Relaxed structures: amorphous SiO2/HfO2 with an oxide layer of 50% Mo and 50% Sr

Each slab has the added oxide between SiO2 below and HfO2 above. Learned potentials melted, quenched and relaxed it. DFT then relaxed only its middle, for up to 12 steps.

A slab (Hf24Mo4O112Si24Sr4), relaxed in r2SCAN:
168
Lattice="10.5 0 0 0 10.5 0 0 0 30" pbc="T T F"
O 7.251 0.693 5.319
O 4.544 0.043 5.403
O 0.292 7.362 5.35
O 9.718 9.804 5.435
O 3.735 7.748 5.544
O 1.915 9.595 5.475
O 5.562 2.706 5.793
O 0.119 4.393 5.768
Si 0.486 8.895 5.919
Si 3.477 9.357 5.925
Si 5.759 1.071 5.956
O 9.642 1.796 6.049
O 4.323 5.068 6.049
Si 8.717 0.44 6.051
Si 0.344 5.976 6.246
Si 3.5 6.407 6.506
Si 5.507 4.121 6.665
O 1.92 6.02 6.724
Si 10.071 3.192 6.762
O 6.832 5.11 6.796
O 9.479 6.137 7.176
O 8.721 3.647 7.527
O 8.28 10.356 7.522
O 5.866 0.78 7.552
O 0.529 8.757 7.554
O 3.595 9.379 7.553
Si 8.234 5.179 7.663
O 4.152 6.838 7.933
O 6.113 8.684 7.939
O 0.654 3.058 7.978
O 5.189 3.599 8.173
Si 6.819 10.139 8.206
Si 4.563 8.34 8.357
O 0.574 0.648 8.55
Si 0.458 9.596 8.926
Si 1.379 2.055 9
O 2.995 2.387 8.995
O 7.922 5.541 9.178
Si 4.42 3.063 9.514
O 9.547 9.319 9.728
O 7.067 10.234 9.794
O 4.294 8.607 9.89
O 1.539 9.065 9.988
O 5.186 1.873 10.383
O 4.322 4.418 10.497
O 7.524 7.764 10.468
Si 8.147 9.258 10.532
O 1.016 2.288 10.554
Si 7.827 6.193 10.631
O 8.933 1.661 10.768
O 6.627 5.437 11.394
O 9.195 5.986 11.462
Si 4.181 8.563 11.482
Si 5.031 5.42 11.617
Si 1.268 9.109 11.599
Si 5.284 1.085 11.838
Mo 10.225 1.718 11.816
O 4.612 6.999 11.795
O 4.932 9.973 11.905
O 0.704 0.087 11.958
O 0.2 8.017 12.098
O 8.233 9.625 12.088
O 2.726 8.747 12.174
O 6.702 1.163 12.626
O 10.285 3.376 12.608
O 4.229 1.985 12.723
Si 9.934 6.744 12.688
O 2.299 3.877 12.8
O 4.779 4.649 13.045
Si 7.876 0.199 13.268
Si 3.757 3.414 13.301
O 9.253 1.114 13.394
O 0.481 5.753 13.398
Si 0.878 4.179 13.553
O 8.761 7.159 13.773
O 2.263 0.79 14.315
O 3.288 7.144 14.569
O 7.678 10.052 14.703
O 3.677 3.23 14.946
O 0.737 8.686 14.942
O 0.857 3.696 15.051
O 7.828 4.893 15.275
Mo 7.904 6.601 15.336
Sr 10.313 0.513 15.631
Mo 3.192 1.475 15.597
Mo 2.272 8.143 15.584
O 6.282 7.193 15.699
O 4.854 1.028 15.971
O 3.15 9.561 16.139
Sr 3.983 5.374 16.23
Sr 6.3 9.711 16.588
O 8.922 6.929 16.734
Sr 9.872 4.203 16.774
O 2.014 1.659 16.918
O 2.062 6.921 16.928
O 9.055 1.942 16.96
O 3.773 3.062 18.637
O 7.124 8.313 18.615
O 7.036 0.496 18.659
O 0.286 3.052 18.731
O 0.131 5.734 18.73
O 3.917 5.758 18.656
O 0.205 8.248 18.722
O 0.244 0.516 18.754
O 7.12 3.028 18.754
O 7.198 5.809 18.802
O 3.792 8.244 18.783
O 3.771 0.565 18.869
Hf 8.941 1.829 18.897
Hf 1.944 7.149 19.041
Hf 1.975 1.827 19.097
Hf 8.954 7.089 19.052
Hf 5.449 1.889 19.191
Hf 5.502 7.117 19.244
Hf 3.732 4.44 20.241
Hf 0.228 4.422 20.281
Hf 7.237 4.412 20.279
Hf 0.185 9.69 20.252
Hf 3.713 9.68 20.306
Hf 7.216 9.728 20.262
O 8.981 3.333 20.413
O 2.022 3.314 20.514
O 8.914 8.544 20.455
O 1.958 8.583 20.485
O 5.434 3.319 20.611
O 2.01 5.849 20.636
O 5.503 8.571 20.624
O 1.953 0.585 20.737
O 8.912 0.557 20.666
O 8.973 5.859 20.721
O 5.508 0.607 20.772
O 5.452 5.836 20.776
O 0.219 4.692 22.411
O 3.718 4.69 22.409
O 7.216 4.693 22.412
O 0.22 9.943 22.408
O 3.717 9.939 22.41
O 7.216 9.943 22.407
O 0.219 1.969 22.604
O 3.717 1.966 22.604
O 7.217 1.969 22.603
O 0.217 7.218 22.602
O 3.717 7.215 22.604
O 7.217 7.217 22.603
Hf 1.967 0.852 22.895
Hf 5.467 0.852 22.894
Hf 8.967 0.855 22.891
Hf 1.966 6.101 22.892
Hf 5.466 6.101 22.895
Hf 8.966 6.103 22.895
Hf 0.219 3.438 23.995
Hf 3.718 3.437 23.993
Hf 7.218 3.438 23.994
Hf 0.218 8.688 23.991
Hf 3.718 8.685 23.993
Hf 7.218 8.688 23.99
O 1.968 2.288 24.421
O 5.468 2.288 24.42
O 8.967 2.29 24.419
O 1.968 4.729 24.366
O 5.465 4.729 24.367
O 8.967 4.731 24.367
O 1.966 7.537 24.417
O 5.468 7.538 24.419
O 8.967 7.541 24.419
O 1.967 9.979 24.367
O 5.468 9.979 24.366
O 8.967 9.981 24.36

A slab (Hf24Mo4O112Si24Sr4), relaxed in r2SCAN:
168
Lattice="10.5 0 0 0 10.5 0 0 0 30" pbc="T T F"
O 6.674 5.241 5.252
O 9.338 4.465 5.392
O 5.724 2.921 5.496
O 8.583 6.984 5.481
O 5.652 0.36 5.625
O 3.814 4.537 5.707
O 0.122 8.522 5.723
O 7.84 9.416 5.719
O 0.932 2.723 5.768
Si 8.158 5.497 5.881
O 5.369 8.294 5.872
O 1.144 0.239 5.966
Si 5.435 4.437 5.95
O 3.397 1.702 6.059
O 3.029 6.829 6.088
Si 9.041 8.372 6.137
Si 5.002 1.686 6.242
Si 0.051 3.935 6.346
Si 6.322 9.556 6.285
Si 1.845 1.586 6.468
O 1.177 5.092 6.568
O 2.973 9.179 6.613
Si 1.333 9.261 6.57
Si 2.759 5.348 6.669
Si 4.019 7.942 6.703
O 5.596 4.886 7.512
O 8.157 5.403 7.509
O 9.838 3.473 7.741
O 5.412 1.902 7.787
O 8.956 8.503 7.759
O 6.14 9.698 7.903
O 1.737 1.59 8.088
O 4.577 7.365 8.14
O 0.969 8.95 8.127
O 3.217 5.222 8.252
Si 8.679 4.283 8.559
Si 4.744 5.787 8.565
O 9.903 0.354 8.821
Si 9.995 9.21 8.772
O 7.448 3.324 9.017
Si 6.283 2.249 9.105
Si 0.78 1.155 9.317
Si 5.758 10.023 9.414
O 4.214 0.052 9.561
O 6.706 0.814 9.778
O 8.936 4.94 9.996
O 5.228 5.647 10.037
O 0.359 2.516 10.127
O 2.826 3.34 10.208
O 5.379 2.871 10.276
O 9.771 8.763 10.306
O 1.766 0.374 10.411
O 1.015 5.295 10.506
O 5.929 8.832 10.484
Si 1.334 3.724 10.655
Si 3.31 0.186 10.908
Si 4.071 3.052 11.167
Si 8.432 4.634 11.56
Si 5.426 5.562 11.636
O 8.608 0.233 11.839
O 3.798 1.54 11.788
Si 9.472 9.382 11.843
O 8.341 3.091 11.941
O 6.985 5.342 11.868
Si 5.196 8.585 11.946
O 3.761 9.429 11.854
O 4.483 4.293 12.14
Si 0.677 5.424 12.171
O 4.944 6.999 12.214
O 1.153 3.75 12.298
O 9.574 5.455 12.378
Sr 6.702 1.407 12.47
O 8.644 8.228 12.685
O 0.317 9.722 12.67
Sr 10.251 1.711 12.789
O 1.486 6.444 13.001
O 6.174 9.166 13.079
Mo 7.541 8.076 14.253
O 7.76 6.425 14.415
Sr 0.805 8.128 14.379
O 9.604 3.607 14.463
O 5.66 2.668 14.635
O 8.807 8.917 15.289
O 6.133 8.163 15.448
O 9.614 1.092 15.554
O 5.06 0.302 15.848
Mo 9.579 2.862 15.989
Mo 4.925 2.035 16.076
O 3.188 2.459 16.259
O 1.89 6.517 16.293
O 8.046 3.199 16.795
O 0.541 3.402 16.855
O 9.699 6.57 16.934
O 0.589 8.917 16.883
Hf 5.239 9.015 17.041
Hf 9.364 10.023 16.994
O 3.29 9.217 17.149
O 7.294 9.744 17.348
O 5.77 2.428 17.607
Mo 0.795 6.822 17.561
O 0.545 0.816 17.971
Hf 2.107 2.837 18.086
O 5.223 7.422 18.301
Hf 1.897 9.879 18.35
O 3.352 4.246 18.504
Sr 7.614 6.607 18.469
O 8.706 1.132 18.601
O 9.146 8.814 18.696
O 3.055 1.162 18.76
O 8.802 4.513 18.789
O 0.891 5.462 18.792
Hf 7.474 2.977 18.875
O 5.296 9.997 18.936
O 1.325 7.961 19.111
Hf 7.364 10.107 19.344
O 6.253 4.493 19.448
O 0.874 2.916 19.786
O 6.514 1.447 19.994
Hf 10.222 1.242 20.077
Hf 4.43 4.674 20.074
Hf 4.539 1.073 20.188
Hf 10.125 4.61 20.178
Hf 4.889 8.21 20.163
O 6.829 8.344 20.212
Hf 10.237 8.443 20.341
O 0.946 10.139 20.28
O 9.392 6.53 20.629
O 8.911 2.875 20.7
O 3.866 6.494 20.707
O 3.831 2.896 20.777
O 3.71 9.824 20.784
O 8.922 10.084 20.813
O 4.946 1.187 22.396
O 10.197 1.196 22.401
O 4.94 4.69 22.392
O 10.191 4.704 22.398
O 4.947 8.185 22.399
O 10.199 8.21 22.408
O 2.416 1.194 22.593
O 7.666 1.194 22.597
O 2.411 4.693 22.584
O 7.663 4.7 22.591
O 2.417 8.196 22.596
O 7.669 8.198 22.603
Hf 3.527 2.944 22.873
Hf 8.776 2.949 22.878
Hf 3.531 6.443 22.875
Hf 8.781 6.448 22.887
Hf 3.532 9.944 22.88
Hf 8.785 9.949 22.892
Hf 0.943 1.197 23.986
Hf 6.192 1.192 23.984
Hf 0.943 4.697 23.981
Hf 6.189 4.693 23.98
Hf 0.949 8.198 23.991
Hf 6.194 8.191 23.988
O 2.086 2.948 24.403
O 4.891 2.943 24.35
O 7.334 2.945 24.403
O 10.143 2.956 24.352
O 2.093 6.443 24.402
O 4.896 6.436 24.353
O 7.338 6.441 24.412
O 10.15 6.452 24.361
O 2.092 9.949 24.408
O 4.897 9.94 24.357
O 7.338 9.945 24.414
O 10.148 9.956 24.372

A slab (Hf24Mo4O112Si24Sr4), relaxed in r2SCAN:
168
Lattice="10.5 0 0 0 10.5 0 0 0 30" pbc="T T F"
O 9.456 5.36 5.283
O 6.75 5.894 5.304
O 4.896 7.964 5.279
O 4.37 0.25 5.579
O 0.571 7.324 5.579
O 1.628 4.806 5.665
O 4.18 5.397 5.737
O 2.514 9.02 5.68
Si 5.356 6.507 5.898
O 6.089 2.103 6.046
O 3.513 2.834 6.024
Si 0.357 5.767 6.018
Si 4.083 9.208 6.003
O 0.042 10.028 6.033
Si 8.049 5.33 6.11
Si 1.043 8.726 6.24
Si 3.06 4.377 6.338
Si 4.574 1.642 6.397
O 7.927 3.803 6.618
O 8.487 1.21 6.815
Si 7.349 2.369 7.026
Si 9.803 0.37 7.237
O 8.207 6.273 7.43
O 5.62 6.753 7.48
O 0.142 5.611 7.639
O 4.476 9.098 7.584
O 1.114 8.47 7.832
O 0.369 1.413 7.942
O 4.504 1.344 8.002
O 2.906 4.525 7.961
Si 4.758 7.742 8.418
O 9.441 9.755 8.366
Si 9.351 6.058 8.544
O 6.78 2.412 8.562
O 3.315 7.041 8.584
Si 0.017 8.71 8.99
Si 5.492 1.669 9.246
Si 2.942 5.593 9.17
O 9.674 7.401 9.364
Si 0.363 1.783 9.516
O 8.86 5.03 9.688
O 5.487 7.961 9.832
O 0.27 3.361 9.861
O 6.122 0.433 10.111
O 1.605 5.836 10.055
O 9.505 1.132 10.153
O 4.1 5.166 10.221
O 4.597 2.456 10.343
O 0.884 9.185 10.254
O 1.637 1.247 10.357
Si 9.69 4.176 10.775
O 3.394 8.542 11.224
Si 4.955 8.114 11.359
Si 1.821 8.822 11.523
O 8.708 3.15 11.575
Si 6.364 0.25 11.711
Si 9.124 1.572 11.666
Si 1.325 5.954 11.664
Si 4.174 5.311 11.834
O 10.477 5.085 11.877
Si 1.591 1.158 11.997
Si 4.387 2.445 11.961
O 5.022 6.676 12.148
O 1.148 7.488 12.138
O 5.898 9.232 12.08
O 7.903 0.61 12.151
O 2.863 2.087 12.426
O 4.797 3.949 12.447
O 2.654 5.397 12.413
O 5.418 1.309 12.529
O 0.059 1.534 12.468
O 1.817 10.124 12.481
O 7.659 2.713 14.82
O 7.707 7.949 14.871
O 4.784 7.997 14.939
O 1.193 1.631 14.977
O 4.727 2.663 15.041
O 1 6.844 14.981
Mo 6.258 2.034 15.59
Mo 6.252 7.316 15.58
O 6.241 5.532 15.832
O 6.299 0.254 15.861
O 1.627 4.061 16.214
O 0.512 9.294 16.169
Mo 1.222 2.381 16.49
Mo 0.915 7.62 16.478
Sr 8.415 4.427 16.832
Sr 4.085 4.461 16.79
Sr 8.49 9.618 16.766
Sr 4.107 9.731 16.844
O 9.983 2.215 17.164
O 6.367 2.754 17.239
O 9.85 6.984 17.242
O 2.641 7.449 17.182
O 6.314 8.018 17.239
O 2.753 1.693 17.266
O 8.063 0.716 18.943
O 4.567 5.971 18.949
O 4.637 0.701 19.001
O 1.141 3.206 19
O 4.495 3.254 19
O 8.13 3.259 19.03
O 7.989 5.945 18.991
O 0.989 8.459 18.998
O 4.499 8.512 19.023
O 8.136 8.5 19.01
O 1.041 0.717 19.143
O 1.083 5.967 19.133
Hf 9.854 2.049 19.348
Hf 6.324 2.089 19.325
Hf 6.306 7.343 19.324
Hf 2.825 2.011 19.407
Hf 2.775 7.303 19.352
Hf 9.806 7.26 19.398
Hf 1.101 4.594 20.58
Hf 8.068 4.645 20.576
Hf 4.554 4.667 20.558
Hf 1.025 9.843 20.583
Hf 4.563 9.893 20.576
Hf 8.077 9.918 20.558
O 6.306 3.517 20.76
O 9.851 3.506 20.795
O 2.78 8.76 20.796
O 6.322 8.768 20.76
O 2.835 3.498 20.858
O 9.796 8.744 20.857
O 2.874 0.767 21.021
O 6.342 0.808 20.987
O 9.748 0.787 21.008
O 2.875 6.037 21.007
O 9.754 6.016 21.017
O 6.294 6.058 20.986
O 1.062 4.895 22.693
O 4.569 4.896 22.695
O 8.063 4.892 22.697
O 1.062 10.144 22.693
O 4.572 10.145 22.694
O 8.063 10.143 22.697
O 1.062 2.168 22.886
O 4.564 2.17 22.887
O 8.062 2.168 22.893
O 1.064 7.419 22.885
O 4.566 7.419 22.889
O 8.065 7.418 22.891
Hf 2.814 1.056 23.177
Hf 6.313 1.052 23.182
Hf 9.812 1.053 23.18
Hf 2.815 6.305 23.177
Hf 6.315 6.303 23.181
Hf 9.813 6.304 23.179
Hf 1.063 3.639 24.275
Hf 4.564 3.639 24.277
Hf 8.063 3.639 24.28
Hf 1.066 8.889 24.275
Hf 4.568 8.889 24.278
Hf 8.066 8.888 24.28
O 2.813 4.931 24.647
O 2.815 10.182 24.645
O 2.812 2.491 24.701
O 6.311 2.488 24.707
O 9.814 2.491 24.704
O 6.313 4.929 24.654
O 9.812 4.931 24.651
O 2.815 7.741 24.702
O 6.316 7.738 24.706
O 9.817 7.741 24.703
O 6.314 10.179 24.656
O 9.814 10.181 24.652

A slab (Hf24Mo4O112Si24Sr4), relaxed in r2SCAN:
168
Lattice="10.5 0 0 0 10.5 0 0 0 30" pbc="T T F"
O 3.771 7.743 5.291
O 9.585 5.311 5.394
O 9.465 2.635 5.517
O 9.933 0.17 5.569
O 1.26 6.575 5.568
O 5.697 9.625 5.571
O 1.648 9.165 5.668
O 7.476 1.032 5.932
O 9.752 8.157 5.947
Si 2.315 7.725 5.987
Si 10.224 6.617 6.132
O 6.062 6.858 6.062
Si 5.131 8.196 6.078
Si 9.016 1.282 6.285
O 4.958 1.707 6.268
Si 9.757 3.975 6.322
Si 0.182 9.459 6.285
Si 6.038 0.501 6.394
O 5.662 4.224 6.636
O 0.708 3.971 7.039
Si 4.71 3.021 7.206
O 3.136 3.356 7.234
Si 5.891 5.716 7.236
O 8.655 4.036 7.511
O 2.402 7.455 7.597
O 4.741 8.423 7.648
O 9.818 6.382 7.704
O 9.345 1.273 7.906
O 0.458 9.829 7.86
O 6.136 0.165 7.954
Si 1.774 3.389 8.105
O 4.539 5.926 8.127
O 7.151 5.95 8.225
Si 8.667 5.42 8.345
Si 3.788 7.325 8.404
O 1.317 1.88 8.535
Si 0.189 0.711 8.694
O 5.104 2.772 8.75
O 1.905 4.421 9.302
Si 5.354 10.109 9.318
O 3.839 9.677 9.521
O 9.025 5.349 9.931
O 3.411 7.122 9.973
O 6.36 8.982 10.072
O 0.118 0.586 10.312
Si 5.034 2.473 10.308
O 5.305 0.89 10.408
O 3.574 3.031 10.827
Si 2.244 3.96 10.794
O 6.873 6.412 11.131
Si 8.517 6.182 11.226
O 8.697 7.889 11.166
Si 7.029 8.063 11.201
O 1.062 3.025 11.334
O 6.085 3.11 11.359
Si 3 6.77 11.481
Si 0.567 1.504 11.6
O 2.229 5.318 11.65
Sr 3.586 10.087 11.883
O 7.218 0.359 11.997
O 4.414 6.429 12.246
O 2.216 7.94 12.221
O 9.637 1.939 12.312
O 1.61 0.831 12.59
O 9.149 5.714 12.611
O 6.462 8.474 12.699
Si 5.841 2.811 12.961
Mo 8.407 0.831 13.081
O 9.371 9.89 13.186
O 4.594 1.871 13.274
Sr 0.023 7.789 13.34
O 5.655 4.352 13.554
Si 4.743 5.681 13.609
O 7.261 2.419 13.681
Si 6.532 7.996 14.245
Sr 2.548 2.46 14.33
O 3.355 5.27 14.37
O 5.613 6.681 14.532
Sr 8.173 4.627 14.562
O 8.003 7.617 14.779
O 8.72 0.845 15.093
O 5.751 9.183 15.089
Si 2.583 5.806 15.717
O 2.062 7.314 15.673
O 1.038 0.645 15.798
O 9.767 3.121 15.951
O 1.45 4.691 15.97
O 10.305 8.594 16.11
Mo 9.96 1.32 16.267
O 3.991 3.12 16.299
O 6.436 4.417 16.461
O 3.539 9.46 16.595
O 9.324 5.696 16.748
Hf 8.754 7.566 16.776
O 3.729 5.732 16.928
Mo 5.313 9.12 16.935
Hf 1.552 8.926 16.968
O 6.691 7.966 17.131
Mo 4.968 4.144 17.282
O 5.973 0.142 17.499
Hf 0.147 4.32 17.521
O 9.211 0.359 17.554
O 0.402 2.309 18.055
O 1.702 7.604 18.538
O 4.577 8.112 18.545
O 1.937 4.69 18.65
O 9.019 8.056 18.648
O 5.347 2.87 18.663
O 1.145 10.072 18.696
O 4.971 5.284 18.895
O 8.31 2.42 19.01
Hf 3.203 6.291 19.04
Hf 6.582 1.218 19.27
Hf 9.983 0.965 19.377
O 10.021 4.663 19.5
O 8.046 10.489 19.824
O 5.187 0.06 20.107
Hf 1.272 8.746 20.306
Hf 1.706 3.706 20.45
Hf 8.513 3.797 20.429
Hf 5.05 8.717 20.437
Hf 8.64 8.67 20.435
Hf 5.136 3.967 20.505
O 6.889 4.884 20.581
O 3.234 5.123 20.75
O 3.206 2.527 20.82
O 3.19 7.839 20.791
O 10.291 10.045 20.795
O 10.372 2.426 20.881
O 10.342 7.514 20.939
O 6.792 7.876 20.878
O 6.583 2.36 20.954
O 1.513 3.599 22.566
O 5.019 3.598 22.56
O 8.517 3.599 22.563
O 1.518 8.849 22.576
O 5.02 8.85 22.576
O 8.521 8.852 22.578
O 1.517 1.072 22.764
O 5.018 1.07 22.763
O 8.518 1.071 22.771
O 1.519 6.324 22.764
O 5.019 6.324 22.759
O 8.518 6.326 22.765
Hf 3.268 2.188 23.047
Hf 6.767 2.186 23.048
Hf 10.267 2.189 23.052
Hf 3.269 7.441 23.057
Hf 6.768 7.441 23.056
Hf 10.269 7.442 23.058
Hf 5.018 4.851 24.145
Hf 8.516 4.85 24.148
Hf 1.517 4.852 24.15
Hf 1.518 10.106 24.159
Hf 5.017 10.105 24.16
Hf 8.518 10.103 24.163
O 3.269 3.559 24.516
O 6.766 3.557 24.517
O 10.264 3.559 24.523
O 3.268 8.811 24.53
O 6.769 8.809 24.532
O 10.271 8.811 24.534
O 3.267 0.755 24.581
O 6.764 0.752 24.584
O 10.269 0.754 24.585
O 3.269 5.999 24.578
O 6.765 5.998 24.578
O 10.267 5.999 24.578

A slab (Hf24Mo4O112Si24Sr4), relaxed in r2SCAN:
168
Lattice="10.5 0 0 0 10.5 0 0 0 30" pbc="T T F"
O 0.125 0.099 5.175
O 0.422 7.996 5.232
O 2.744 9.601 5.382
O 8.546 9.056 5.478
O 8.246 1.367 5.599
Si 1.164 9.407 5.64
O 8.871 6.288 5.742
O 7.656 3.997 5.783
Si 9.131 0.048 5.881
Si 9.46 7.758 5.962
O 4.395 0.877 6.331
O 6.388 6.367 6.319
O 4.925 8.612 6.396
Si 7.702 5.45 6.518
Si 7.792 2.586 6.589
Si 3.871 9.848 6.566
O 3.899 6.18 7.039
O 3.931 3.467 7.143
Si 5.206 7.167 7.079
O 6.352 2.299 7.242
O 1.158 9.436 7.252
Si 4.771 2.083 7.375
O 9.299 10.493 7.511
O 9.624 7.905 7.598
O 8.867 2.793 7.8
Si 3.706 4.853 7.975
O 7.91 5.144 8.123
Si 10.282 9.322 8.058
O 3.472 9.816 8.154
O 5.641 7.363 8.644
O 2.251 5.004 8.673
O 4.45 1.598 8.888
Si 8.786 3.986 8.911
O 10.184 4.706 9.165
O 4.794 4.977 9.205
Si 4.314 0.043 9.375
O 10.383 9.284 9.674
O 5.724 9.925 9.666
Si 1.164 4.67 9.801
Si 5.41 6.341 9.858
O 1.316 3.126 10.331
O 8.166 3.364 10.267
O 3.402 0.133 10.717
O 6.771 6.016 10.692
Sr 7.541 10.381 10.801
O 1.289 5.835 10.89
O 4.425 7.075 10.927
O 10.319 0.889 11.053
Si 0.085 9.775 11.211
Si 0.657 2.266 11.527
Si 8.406 3.25 11.877
O 1.476 9.542 11.958
Si 2.635 0.188 12.102
O 9.408 9.061 12.106
O 9.969 3.118 12.206
Si 6.962 5.86 12.299
O 1.905 1.633 12.353
O 7.713 1.865 12.358
Si 1.383 5.93 12.526
Si 4.313 6.969 12.542
O 7.759 4.503 12.637
O 6.099 0.024 12.889
O 0.067 6.835 12.927
O 2.763 6.798 12.881
O 7.858 7.093 12.852
O 5.227 2.564 12.998
O 5.458 5.84 12.962
O 1.511 4.495 13.114
Si 9.313 7.786 13.238
Si 6.404 1.617 13.35
O 4.922 8.225 13.38
O 3.508 10.419 13.42
Si 4.949 9.783 13.805
Sr 3.304 3.339 14.045
O 9.128 8.268 14.75
O 6.873 1.535 14.904
O 1.798 1.742 15.07
O 3.25 5.448 15.249
O 5.365 9.932 15.344
O 1.109 7.405 15.556
Sr 6.642 7.747 15.955
O 4.309 2.186 16.193
Mo 2.475 6.571 16.287
O 0.107 10.448 16.253
Mo 1.636 0.866 16.524
Mo 5.735 1.282 16.483
O 9.182 3.699 16.497
O 3.765 7.753 16.636
Hf 9.984 8.406 16.733
O 6.94 5.375 16.778
O 2.97 10.248 16.777
O 9.455 6.438 17.199
O 8.264 9.23 17.336
O 6.788 2.321 17.357
Mo 8.473 4.94 17.466
Sr 9.036 1.386 17.58
O 1.925 5.665 17.721
O 1.294 2.063 17.83
O 5.483 0.139 17.915
O 0.867 8.635 18.132
O 5.811 8.114 18.163
Hf 4.108 9.086 18.197
O 8.379 4.147 19.12
Hf 7.205 9.116 19.277
O 8.175 0.373 19.519
O 8.275 7.518 19.459
O 3.152 7.59 19.48
O 3.084 10.486 19.482
O 0.481 0.471 19.722
O 2.998 3.827 19.677
Hf 1.821 5.618 19.753
Hf 1.452 2.308 19.998
O 0.441 4.193 20
Hf 1.406 9.101 20.019
O 0.563 7.031 20.338
O 5.296 9.171 20.503
O 5.203 2.109 20.851
O 5.286 5.642 20.88
Hf 4.217 0.411 21.11
Hf 9.351 0.452 21.119
Hf 9.091 3.789 21.067
Hf 4.351 3.881 21.127
Hf 4.308 7.358 21.148
Hf 9.248 7.475 21.145
O 10.463 2.229 21.335
O 10.453 9.202 21.386
O 2.728 1.97 21.546
O 7.951 9.14 21.534
O 8.018 2.196 21.61
O 8.414 5.627 21.62
O 2.822 5.737 21.55
O 2.861 9.089 21.633
O 3.978 0.388 23.224
O 9.23 0.389 23.236
O 3.978 3.895 23.229
O 9.229 3.892 23.237
O 3.977 7.388 23.226
O 9.23 7.386 23.236
O 1.451 0.388 23.422
O 6.702 0.389 23.426
O 1.448 3.892 23.416
O 6.703 3.89 23.426
O 1.448 7.385 23.422
O 6.702 7.39 23.428
Hf 2.567 2.141 23.704
Hf 7.82 2.139 23.716
Hf 2.568 5.639 23.709
Hf 7.82 5.641 23.72
Hf 2.566 9.137 23.706
Hf 7.818 9.139 23.718
Hf 5.228 0.388 24.81
Hf 10.485 0.387 24.817
Hf 5.232 3.889 24.814
Hf 10.486 3.888 24.817
Hf 5.228 7.389 24.814
Hf 10.483 7.386 24.82
O 1.133 2.141 25.233
O 3.935 2.14 25.178
O 6.376 2.139 25.238
O 9.19 2.139 25.191
O 1.132 5.634 25.24
O 3.934 5.648 25.187
O 6.376 5.638 25.242
O 9.187 5.645 25.196
O 1.133 9.136 25.239
O 3.935 9.14 25.179
O 6.377 9.14 25.242
O 9.191 9.141 25.189
